Relaxed structures from a DFT study of these cases:
- an In vacancy near the interface of amorphous Al2O3 on amorphous In3GaZn2O8
- an In vacancy with added 3 H near the interface of amorphous Al2O3 on amorphous In3GaZn2O8

They can include metastable forms and reference structures, such as a clean host or a free molecule. Learned potentials proposed many of the starting structures, and made any amorphous part.

A periodic cell (Al52Ga10H3In29O158Zn20, charge +4), relaxed in r2SCAN:
272
Lattice="11 0 0 0 11 0 0 0 26.1985" pbc="T T T"
O 0.339 10.113 0.211
In 8.273 3.536 0.287
O 7.516 9.468 0.26
In 2.549 3.796 0.62
O 5.564 7.126 0.625
Zn 6.857 0.206 0.832
Zn 3.541 0.405 0.776
Ga 5.724 5.244 1.062
O 9.234 5.177 1.06
In 3.494 7.488 1.121
In 9.392 9.179 1.075
O 5.949 3.208 1.16
O 1.342 7.777 1.198
O 3.843 5.246 1.444
In 0.098 6.083 1.42
Zn 0.071 2.516 1.579
O 9.194 2.353 1.724
O 3.263 9.729 1.738
O 3.271 2.106 1.927
Zn 1.327 9.748 1.956
O 1.022 4.058 2.301
O 9.394 7.555 2.417
O 5.811 0.174 2.476
O 0.852 0.875 2.539
O 8.818 10.648 2.517
Zn 8.426 5.8 2.708
In 5.295 2.192 2.819
O 6.502 5.64 2.801
O 3.946 7.325 3.201
Ga 10.311 0.199 3.436
Zn 4.062 5.245 3.426
Ga 2.301 1.626 3.475
Zn 8.832 2.835 3.519
O 0.532 6.594 3.649
O 0.184 9.523 3.621
In 4.266 9.556 3.563
O 7.138 2.075 3.959
O 9.397 4.586 4.054
Ga 10.149 7.81 4.114
In 7.238 10.78 4.121
O 6.121 9.014 4.244
O 3.517 0.463 4.288
O 4.67 3.602 4.26
In 0.609 4.519 4.342
Zn 2.288 7.209 4.284
In 6.338 6.964 4.532
O 10.036 1.593 4.568
O 2.608 5.371 4.843
O 1.744 2.652 4.916
O 8.479 7.194 5.013
O 2.865 8.839 5.215
Zn 1.095 9.598 5.368
O 8.802 10.233 5.538
In 6.299 2.993 5.648
O 6.79 5.104 5.841
O 10.78 8.193 5.918
Zn 4.295 0.585 6.032
O 6.322 0.587 5.971
In 8.917 5.114 6.071
In 3.157 3.939 6.152
O 5.043 7.065 6.204
In 9.175 1.097 6.394
O 0.063 4.931 6.363
Zn 1.149 1.694 6.547
O 4.518 2.432 6.652
O 8.12 3.015 6.768
In 8.793 8.482 6.793
O 1.089 10.765 6.874
Zn 0.344 6.673 7.071
In 3.792 8.372 7.099
Zn 5.776 5.747 7.37
O 10.551 2.122 7.524
O 9.268 6.537 7.679
O 4.303 10.404 7.667
O 2.117 2.924 7.761
O 1.731 7.865 7.899
In 6.433 10.864 7.94
O 7.119 8.886 7.97
O 4.183 4.783 8.061
Ga 0.91 9.563 8.231
O 8.416 0.52 8.341
In 4.061 2.674 8.695
In 8.034 2.584 8.824
O 10.176 9.281 8.875
O 6.04 1.818 8.96
In 0.396 3.207 9.063
O 6.463 5.962 9.238
O 4.27 8.058 9.235
Zn 8.545 5.718 9.27
O 9.359 3.985 9.659
In 6.486 8.09 9.783
O 1.85 9.798 9.841
Zn 2.268 7.62 9.87
In 3.974 10.194 9.856
O 3.316 1.236 10.039
In 4.541 5.493 10.048
In 9.365 0.049 10.149
O 10.832 1.501 10.328
O 1.849 3.861 10.423
Ga 10.159 8.131 10.382
O 8.516 7.299 10.456
O 6.008 10.092 10.491
Zn 1.47 0.59 10.585
O 0.514 6.965 10.6
O 4.642 3.489 10.725
O 8.026 1.642 10.859
Zn 6.021 1.894 10.944
O 3.108 6.404 11.18
Ga 3.035 2.78 11.468
O 9.98 9.601 11.571
In 1.329 5.405 11.84
O 6.16 7.242 11.838
In 9.281 2.911 11.87
Zn 8.099 6.405 12.164
O 3.618 10.141 12.167
H 3.256 0.063 12.3
O 2.111 1.367 12.289
O 10.862 4.014 12.416
O 7.991 4.561 12.491
O 5.345 1.322 12.614
H 3.544 7.02 12.629
Zn 5.675 10.366 12.566
O 5.839 8.212 12.777
O 2.946 3.981 13.008
O 10.057 1.398 13.314
Ga 9.985 9.064 13.346
O 8.671 7.74 13.43
Ga 0.872 1.303 13.642
O 3.502 7.155 13.617
In 2.534 9.131 13.625
H 2.407 3.541 13.708
O 0.631 8.246 13.706
Zn 4.129 5.213 14.013
O 0.951 5.586 14.039
Ga 5.817 2.231 14.112
O 5.703 4.089 14.109
Al 10.965 4.153 14.163
Al 7.569 4.284 14.195
O 7.663 2.472 14.356
O 6.287 10.273 14.482
O 1.443 10.784 14.468
In 7.085 8.339 14.622
O 1.042 2.838 14.678
O 9.418 4.504 14.927
O 9.493 9.976 14.865
Al 0.712 7.007 14.982
In 9.08 1.112 15.188
O 7.308 5.784 15.297
O 3.11 9.198 15.627
O 5.208 1.558 15.763
O 4.07 5.759 15.946
O 10.177 7.219 15.852
Al 8.985 5.909 15.968
O 5.595 7.642 15.99
Al 6.071 0.002 16.099
Al 3.677 7.572 16.12
O 1.95 6.843 16.19
Al 1.876 10.419 16.204
Al 9.772 8.95 16.32
O 2.973 3.473 16.353
Al 5.811 5.804 16.412
Al 1.266 2.604 16.513
O 10.39 2.053 16.609
O 8.071 8.485 16.607
O 7.718 0.396 16.677
Al 2.376 5.123 16.68
O 2.051 1.053 16.797
Al 4.53 2.823 16.889
O 0.343 9.632 16.895
O 0.607 4.298 16.987
O 5.782 4.115 17.155
O 5.476 9.838 17.32
Al 9.789 3.516 17.426
O 8.874 5.079 17.503
Al 6.553 8.281 17.502
O 8.057 2.803 17.843
O 3.863 7.743 17.943
O 6.635 6.381 17.96
Al 7.274 4.364 18.126
O 2.617 10.192 18.141
Al 7.877 1.132 18.295
O 4.236 1.943 18.371
O 2.516 5.292 18.436
Al 4.137 9.416 18.4
Al 2.548 1.075 18.645
Al 0.843 9.582 18.639
O 1.414 2.528 18.704
Al 2.693 6.93 18.991
Al 1.105 4.328 19.086
O 6.469 0.535 19.188
O 10.207 3.456 19.21
O 1.313 7.967 19.165
O 6.812 8.541 19.247
O 10.137 9.062 19.227
O 9.329 0.804 19.289
O 0.82 0.17 19.514
Al 10.884 1.79 19.5
O 0.028 5.711 19.498
Al 7.198 6.795 19.684
Al 5.066 1.515 19.919
O 7.499 4.71 19.87
Al 10.646 7.42 19.89
Al 9.411 5.002 20.015
O 8.915 6.787 20.034
O 4.533 9.357 20.17
Al 9.454 10.305 20.249
O 3.357 0.855 20.343
Al 6.378 9.977 20.337
O 3.434 6.759 20.56
O 5.871 2.837 20.919
O 1.844 4.257 20.861
O 5.922 6.384 20.864
O 7.97 10.191 21.108
O 0.435 1.871 21.233
Al 6.093 4.635 21.309
Al 4.814 7.748 21.329
Al 0.947 0.161 21.429
O 5.545 0.365 21.412
O 2.085 9.816 21.548
Al 3.788 10.498 21.491
Al 2.931 5.454 21.613
O 0.144 7.412 21.616
O 9.762 4.633 21.715
O 10.422 10.349 21.704
O 6.159 8.766 21.981
Al 1.366 3.054 22.072
O 4.341 4.556 22.205
Al 6.414 1.712 22.26
Al 1.708 8.166 22.411
Al 0.099 5.725 22.563
O 3.607 8.242 22.608
O 8.105 2.154 22.704
O 1.867 6.297 22.741
Al 7.558 9.505 22.684
O 7.145 4.783 22.813
Al 8.703 3.882 22.924
O 2.758 2.367 22.971
O 0.679 4.042 23.306
O 3.942 10.882 23.318
O 0.965 0.4 23.428
Al 10.466 9.997 23.425
Al 4.105 3.38 23.517
O 9.001 8.87 23.482
O 5.553 2.362 23.687
O 7.013 10.976 23.654
Al 2.603 0.838 23.88
O 10.056 5.96 23.943
O 0.742 8.789 23.872
O 5.003 6.403 24.067
Al 8.327 1.214 24.245
Al 6.554 5.726 24.224
Al 4.117 7.858 24.235
Al 5.355 10.746 24.387
Al 9.279 7.386 24.476
O 9.781 0.279 24.57
O 9.285 3.495 24.57
O 7.562 7.081 24.837
O 5.344 9.047 24.845
Al 10.996 4.004 24.914
O 3.98 3.395 25.295
Al 0.457 0.674 25.361
O 2.788 8.011 25.364
O 2.281 0.71 25.564
Al 5.646 2.579 25.605
O 6.566 4.58 25.573
Al 1.003 8.427 25.648
O 7.421 1.758 25.674
O 5.139 0.749 25.847
O 0.347 2.414 25.826
Al 6.537 8.171 25.829
O 10.244 7.81 25.884
O 1.01 5.007 25.979

A periodic cell (Al52Ga10H3In29O158Zn20, charge +2), relaxed in r2SCAN:
272
Lattice="11 0 0 0 11 0 0 0 26.1985" pbc="T T T"
O 7.521 9.489 0.246
O 0.316 10.082 0.216
In 8.251 3.535 0.372
In 2.543 3.79 0.635
O 5.55 7.161 0.63
Zn 6.918 0.247 0.835
Zn 3.568 0.389 0.777
O 9.201 5.207 1.03
Ga 5.721 5.274 1.06
In 3.477 7.49 1.116
In 9.384 9.145 1.061
O 5.955 3.223 1.171
O 1.323 7.755 1.177
O 3.839 5.251 1.434
In 0.066 6.069 1.403
Zn 0.044 2.497 1.614
O 9.179 2.281 1.725
O 3.254 9.72 1.745
O 3.27 2.092 1.926
Zn 1.32 9.732 1.959
O 1.02 4.047 2.291
O 9.41 7.541 2.405
O 5.825 0.171 2.457
O 0.853 0.848 2.548
O 8.808 10.578 2.54
Zn 8.425 5.787 2.71
In 5.297 2.181 2.821
O 6.494 5.651 2.797
O 3.932 7.319 3.192
Ga 10.292 0.175 3.433
Zn 4.071 5.241 3.425
Ga 2.303 1.605 3.479
Zn 8.834 2.805 3.521
O 0.533 6.58 3.642
O 0.19 9.506 3.62
In 4.256 9.534 3.571
O 7.13 2.051 3.974
O 9.401 4.569 4.045
Ga 10.155 7.803 4.106
In 7.233 10.767 4.133
O 6.114 9.003 4.245
O 3.543 0.461 4.285
O 4.674 3.595 4.253
In 0.609 4.51 4.335
Zn 2.283 7.196 4.286
In 6.341 6.953 4.546
O 10.038 1.565 4.577
O 2.609 5.359 4.84
O 1.74 2.639 4.909
O 8.483 7.183 4.998
O 2.863 8.825 5.21
Zn 1.093 9.589 5.367
O 8.807 10.216 5.539
In 6.296 2.984 5.655
O 6.794 5.099 5.833
O 10.781 8.178 5.915
Zn 4.314 0.575 6.04
O 6.339 0.566 6.013
In 8.922 5.089 6.063
In 3.147 3.932 6.157
O 5.029 7.041 6.199
In 9.163 1.081 6.405
O 0.068 4.91 6.356
Zn 1.13 1.681 6.546
O 4.514 2.43 6.65
O 8.117 3.009 6.764
In 8.793 8.465 6.787
O 1.121 10.747 6.875
Zn 0.341 6.654 7.063
In 3.791 8.357 7.093
Zn 5.778 5.734 7.375
O 10.539 2.064 7.564
O 9.277 6.516 7.666
O 4.286 10.389 7.652
O 2.117 2.917 7.757
O 1.727 7.847 7.897
O 7.114 8.843 7.954
In 6.421 10.833 8.002
O 4.184 4.786 8.086
Ga 0.914 9.55 8.225
O 8.405 0.499 8.357
In 4.062 2.69 8.698
In 8.046 2.575 8.818
O 10.184 9.278 8.879
O 6.044 1.852 8.955
In 0.394 3.186 9.052
O 6.484 5.942 9.233
O 4.259 8.048 9.229
Zn 8.554 5.716 9.269
O 9.363 3.979 9.665
In 6.496 8.088 9.798
O 1.838 9.797 9.84
In 3.951 10.185 9.835
Zn 2.288 7.583 9.858
O 3.31 1.238 10.031
In 4.586 5.498 10.088
In 9.372 0.047 10.154
O 6.008 10.156 10.334
O 10.827 1.504 10.366
O 1.832 3.845 10.427
O 8.543 7.295 10.445
Ga 10.174 8.125 10.383
Zn 1.467 0.589 10.577
O 0.532 6.967 10.609
O 4.641 3.481 10.745
O 8.03 1.64 10.864
Zn 6.02 1.868 10.934
O 3.113 6.382 11.183
Ga 3.026 2.776 11.462
O 9.975 9.591 11.58
In 1.341 5.403 11.848
O 6.133 7.25 11.778
In 9.283 2.93 11.854
Zn 8.01 6.433 12.145
O 3.608 10.129 12.151
H 3.246 0.052 12.284
O 2.116 1.355 12.289
O 10.864 4.018 12.426
O 7.983 4.568 12.492
O 5.367 1.288 12.613
Zn 5.667 10.336 12.571
H 3.665 7.07 12.701
O 5.896 8.33 12.759
O 2.936 3.964 13.012
O 10.055 1.407 13.318
Ga 9.974 9.03 13.348
O 8.692 7.686 13.466
Ga 0.869 1.296 13.634
In 2.539 9.124 13.626
H 2.39 3.524 13.707
O 3.478 7.139 13.669
O 0.635 8.242 13.715
Zn 4.118 5.188 14.022
Ga 5.822 2.203 14.115
O 5.693 4.063 14.105
O 0.953 5.577 14.051
Al 10.964 4.149 14.173
Al 7.559 4.277 14.19
O 7.662 2.466 14.367
O 6.305 10.302 14.517
O 1.453 10.785 14.471
In 7.055 8.346 14.579
O 1.051 2.83 14.671
O 9.415 4.499 14.936
O 9.505 9.971 14.859
Al 0.716 7.001 14.986
In 9.082 1.103 15.185
O 7.295 5.764 15.298
O 3.111 9.199 15.632
O 5.217 1.558 15.783
O 10.186 7.216 15.862
O 4.071 5.748 15.954
Al 8.973 5.921 15.956
O 5.593 7.64 15.985
Al 6.087 0.005 16.125
Al 3.681 7.565 16.106
O 1.956 6.842 16.192
Al 1.878 10.42 16.208
Al 9.771 8.945 16.314
O 2.979 3.47 16.356
Al 5.809 5.803 16.415
Al 1.272 2.606 16.507
O 10.396 2.054 16.601
O 8.071 8.473 16.588
O 7.738 0.392 16.694
Al 2.371 5.121 16.684
O 2.052 1.055 16.805
Al 4.534 2.824 16.901
O 0.611 4.3 16.948
O 0.342 9.635 16.896
O 5.78 4.116 17.166
O 5.478 9.834 17.328
Al 9.8 3.531 17.402
O 8.873 5.089 17.496
Al 6.559 8.277 17.492
O 8.065 2.812 17.831
O 3.861 7.734 17.941
O 6.633 6.385 17.957
Al 7.278 4.37 18.125
O 2.622 10.196 18.142
Al 7.886 1.147 18.301
O 4.237 1.951 18.388
O 2.517 5.289 18.44
Al 4.135 9.406 18.397
Al 0.846 9.586 18.642
Al 2.549 1.081 18.657
O 1.425 2.546 18.707
Al 2.691 6.927 19.003
Al 1.104 4.345 19.11
O 6.471 0.55 19.177
O 10.217 3.463 19.183
O 1.323 7.978 19.167
O 6.812 8.545 19.239
O 10.144 9.072 19.231
O 9.337 0.818 19.289
O 0.023 5.731 19.44
O 0.826 0.185 19.506
Al 10.89 1.805 19.495
Al 7.198 6.798 19.684
Al 5.072 1.525 19.942
O 7.497 4.718 19.863
Al 10.651 7.423 19.904
Al 9.421 5.023 19.973
O 8.91 6.798 20.021
O 4.532 9.357 20.164
Al 9.457 10.316 20.246
Al 6.375 9.985 20.326
O 3.352 0.86 20.355
O 3.419 6.764 20.582
O 5.881 2.837 20.942
O 1.831 4.286 20.89
O 5.917 6.389 20.861
O 7.967 10.211 21.091
O 0.444 1.885 21.225
Al 6.102 4.636 21.323
Al 4.816 7.755 21.337
Al 0.95 0.174 21.432
O 5.55 0.371 21.399
O 2.073 9.819 21.538
Al 3.784 10.49 21.494
O 0.136 7.423 21.617
O 9.809 4.63 21.65
Al 2.918 5.479 21.668
O 10.413 10.383 21.704
O 6.164 8.786 21.979
Al 1.344 3.075 22.085
O 4.342 4.567 22.217
Al 6.463 1.698 22.293
Al 1.681 8.15 22.398
Al 0.086 5.758 22.544
O 3.601 8.277 22.596
O 8.131 2.267 22.686
Al 7.545 9.571 22.685
O 7.154 4.843 22.825
O 1.863 6.295 22.816
O 2.738 2.393 22.994
Al 8.769 4.04 22.963
O 0.623 4.035 23.325
O 3.955 10.911 23.307
O 0.974 0.412 23.416
Al 10.447 10.014 23.42
Al 4.106 3.388 23.521
O 8.975 8.905 23.487
O 7.015 0.08 23.601
O 5.555 2.38 23.692
O 9.834 5.897 23.808
Al 2.608 0.843 23.878
O 0.725 8.805 23.865
O 4.984 6.445 24.065
Al 6.526 5.759 24.233
Al 4.108 7.904 24.226
Al 8.455 1.437 24.259
Al 9.23 7.383 24.437
Al 5.379 10.805 24.374
O 9.798 0.32 24.567
O 9.299 3.369 24.595
O 7.527 7.114 24.846
O 5.346 9.097 24.829
Al 0.024 3.875 24.951
O 3.973 3.399 25.302
Al 0.48 0.628 25.374
O 2.784 8.044 25.362
O 2.299 0.628 25.557
Al 5.652 2.6 25.607
O 6.554 4.601 25.576
Al 0.991 8.415 25.632
O 7.421 1.789 25.675
O 5.148 0.775 25.849
O 10.239 7.769 25.829
Al 6.516 8.209 25.829
O 0.414 2.356 25.861
O 0.975 4.973 25.966

A periodic cell (Al52Ga10H3In29O158Zn20, charge +3, net moment 1 μB), relaxed in r2SCAN:
272
Lattice="11 0 0 0 11 0 0 0 26.1985" pbc="T T T"
O 7.51 9.468 0.243
O 0.333 10.134 0.204
In 8.297 3.518 0.294
In 2.534 3.802 0.585
O 5.576 7.127 0.614
Zn 6.856 0.211 0.822
Zn 3.54 0.419 0.767
Ga 5.728 5.244 1.042
O 9.241 5.197 1.002
In 3.505 7.495 1.102
In 9.385 9.182 1.061
O 5.954 3.212 1.153
O 1.353 7.795 1.189
O 3.845 5.246 1.424
In 0.086 6.11 1.392
Zn 0.04 2.58 1.548
O 9.184 2.292 1.709
O 3.265 9.742 1.732
O 3.275 2.119 1.927
Zn 1.328 9.764 1.94
O 1.03 4.087 2.292
O 9.405 7.56 2.408
O 5.795 0.184 2.469
O 0.848 0.908 2.498
O 8.797 10.599 2.54
Zn 8.431 5.794 2.652
In 5.297 2.205 2.806
O 6.506 5.635 2.789
O 3.956 7.332 3.189
Ga 10.301 0.244 3.363
Zn 4.048 5.238 3.4
Ga 2.282 1.642 3.459
Zn 8.828 2.843 3.487
O 0.183 9.562 3.611
In 4.264 9.567 3.556
O 0.538 6.625 3.656
O 7.136 2.073 3.959
O 9.4 4.598 4.03
Ga 10.154 7.843 4.098
In 7.233 10.787 4.105
O 6.125 9.016 4.211
O 3.443 0.444 4.305
O 4.654 3.597 4.261
In 0.604 4.546 4.321
Zn 2.296 7.225 4.262
In 6.334 6.969 4.499
O 10.038 1.591 4.553
O 2.617 5.392 4.847
O 1.732 2.67 4.91
O 8.48 7.213 5.007
O 2.879 8.83 5.227
Zn 1.118 9.636 5.333
In 6.286 2.989 5.634
O 8.724 10.262 5.603
O 6.789 5.101 5.812
O 6.228 0.576 5.925
O 10.777 8.242 5.918
Zn 4.227 0.583 6.044
In 8.913 5.132 6.034
In 3.149 3.932 6.125
O 5.12 7.123 6.238
O 0.052 4.945 6.348
In 9.204 1.125 6.387
Zn 1.146 1.716 6.549
O 4.504 2.435 6.665
O 8.097 3.005 6.767
In 8.775 8.486 6.776
O 1.176 10.779 6.866
Zn 0.34 6.696 7.024
In 3.782 8.346 7.106
Zn 5.81 5.747 7.355
O 10.559 2.081 7.578
O 9.265 6.554 7.666
O 4.32 10.364 7.718
O 2.122 2.96 7.775
O 1.732 7.869 7.904
In 6.449 10.88 7.864
O 7.14 8.915 8.024
O 4.2 4.823 8.078
Ga 0.932 9.583 8.203
O 8.411 0.523 8.341
In 4.068 2.718 8.7
In 8.049 2.585 8.819
O 10.217 9.298 8.893
O 6.035 1.816 8.971
In 0.4 3.224 9.061
O 6.506 5.987 9.232
Zn 8.567 5.722 9.252
O 4.233 7.95 9.307
O 9.369 3.994 9.665
In 6.526 8.092 9.811
O 1.883 9.822 9.828
Zn 2.268 7.701 9.89
In 4.003 10.226 9.881
In 4.576 5.564 10.029
In 9.392 0.06 10.128
O 3.332 1.277 10.055
O 10.841 1.525 10.366
O 1.856 3.935 10.437
Ga 10.191 8.148 10.393
O 8.561 7.292 10.477
Zn 1.487 0.615 10.585
O 0.582 7 10.633
O 5.981 10.015 10.616
O 4.64 3.562 10.726
O 8.023 1.636 10.854
Zn 6.026 1.944 10.948
O 3.152 6.423 11.376
Ga 3.045 2.821 11.483
O 10.006 9.617 11.573
O 6.139 7.113 11.846
In 9.28 2.873 11.892
In 1.262 5.392 11.882
Zn 8.158 6.37 12.173
H 3.492 6.84 12.225
O 3.595 10.163 12.182
H 3.215 0.079 12.321
O 2.116 1.397 12.293
O 10.852 3.971 12.455
O 7.999 4.54 12.491
O 5.317 1.378 12.607
Zn 5.633 10.419 12.598
O 5.719 8.002 12.788
O 2.946 4.01 13.026
O 10.051 1.369 13.324
O 8.634 7.783 13.385
Ga 9.987 9.083 13.352
Ga 0.872 1.294 13.645
In 2.549 9.107 13.648
H 2.426 3.551 13.729
O 0.622 8.232 13.696
O 3.603 7.231 13.877
Zn 4.145 5.267 14.017
O 0.914 5.589 14.023
Ga 5.799 2.258 14.121
O 5.704 4.109 14.098
Al 10.965 4.131 14.209
Al 7.57 4.279 14.198
O 7.652 2.463 14.348
O 6.259 10.227 14.455
O 1.421 10.766 14.459
In 7.072 8.296 14.63
O 1.052 2.818 14.683
O 9.403 4.493 14.928
O 9.48 9.967 14.875
Al 0.693 7.003 14.985
In 9.073 1.106 15.199
O 7.308 5.774 15.3
O 3.098 9.225 15.654
O 5.195 1.541 15.752
O 10.15 7.211 15.837
Al 3.672 7.53 15.947
O 4.07 5.699 15.981
Al 8.976 5.89 15.985
O 5.601 7.609 15.976
Al 6.053 10.978 16.082
O 1.937 6.809 16.169
Al 1.854 10.407 16.21
Al 9.754 8.94 16.333
O 2.964 3.444 16.366
Al 5.8 5.777 16.433
Al 1.265 2.592 16.53
O 10.383 2.037 16.605
O 8.054 8.473 16.606
O 7.697 0.38 16.659
Al 2.374 5.104 16.684
O 2.035 1.034 16.802
Al 4.518 2.799 16.902
O 0.584 4.288 16.926
O 0.325 9.616 16.899
O 5.787 4.077 17.161
O 5.47 9.817 17.299
Al 9.796 3.504 17.432
O 8.865 5.055 17.508
Al 6.53 8.254 17.498
O 8.061 2.776 17.832
O 3.854 7.71 17.872
O 6.63 6.357 17.961
Al 7.274 4.33 18.137
O 2.601 10.177 18.149
Al 7.865 1.108 18.289
O 4.221 1.91 18.375
O 2.499 5.269 18.434
Al 4.113 9.372 18.354
Al 0.841 9.561 18.648
Al 2.528 1.049 18.658
O 1.404 2.528 18.688
Al 2.704 6.918 18.959
Al 1.107 4.327 19.129
O 6.458 0.514 19.176
O 10.199 3.439 19.212
O 1.316 7.944 19.154
O 6.807 8.523 19.234
O 10.142 9.046 19.236
O 9.322 0.784 19.275
O 0.813 0.168 19.505
Al 10.874 1.78 19.498
O 0.013 5.696 19.476
Al 7.199 6.781 19.681
Al 5.048 1.482 19.925
O 7.498 4.68 19.872
Al 10.652 7.399 19.913
Al 9.412 5.003 20.015
O 8.905 6.777 20.027
O 4.524 9.333 20.135
Al 9.451 10.291 20.249
Al 6.366 9.954 20.325
O 3.338 0.83 20.355
O 3.436 6.744 20.539
O 5.92 6.363 20.849
O 5.863 2.807 20.91
O 1.853 4.254 20.868
O 7.961 10.18 21.094
O 0.438 1.875 21.223
Al 6.084 4.614 21.301
Al 4.814 7.732 21.303
Al 0.943 0.163 21.433
O 5.534 0.334 21.402
O 2.054 9.797 21.53
Al 3.767 10.443 21.492
Al 2.935 5.461 21.627
O 0.132 7.405 21.626
O 9.76 4.646 21.719
O 10.405 10.374 21.708
O 6.166 8.747 21.955
Al 1.366 3.053 22.075
O 4.349 4.544 22.192
Al 6.411 1.681 22.25
Al 1.685 8.136 22.392
Al 0.133 5.749 22.555
O 3.617 8.277 22.57
O 8.103 2.141 22.675
Al 7.557 9.494 22.673
O 7.141 4.771 22.801
O 1.911 6.299 22.778
Al 8.696 3.866 22.898
O 2.761 2.364 22.964
O 0.684 4.049 23.293
O 3.934 10.877 23.317
O 0.967 0.407 23.417
Al 10.466 9.997 23.424
Al 4.11 3.373 23.503
O 9 8.863 23.483
O 7.012 10.98 23.632
O 5.553 2.347 23.674
Al 2.602 0.841 23.876
O 0.744 8.795 23.868
O 10.117 5.936 23.986
O 5.014 6.421 24.04
Al 8.332 1.228 24.23
Al 6.551 5.719 24.209
Al 4.115 7.867 24.2
Al 5.355 10.752 24.377
O 9.27 3.485 24.545
Al 9.299 7.369 24.471
O 9.783 0.291 24.562
O 7.577 7.065 24.823
O 5.356 9.048 24.818
Al 10.963 4.095 24.885
O 3.987 3.398 25.281
Al 0.451 0.715 25.358
O 2.803 8.038 25.352
O 2.275 0.73 25.561
Al 5.658 2.591 25.592
O 6.562 4.567 25.556
Al 1.014 8.445 25.637
O 7.416 1.758 25.657
O 5.14 0.752 25.84
O 0.355 2.468 25.799
Al 6.543 8.164 25.802
O 10.254 7.821 25.88
O 1.023 5.046 25.967
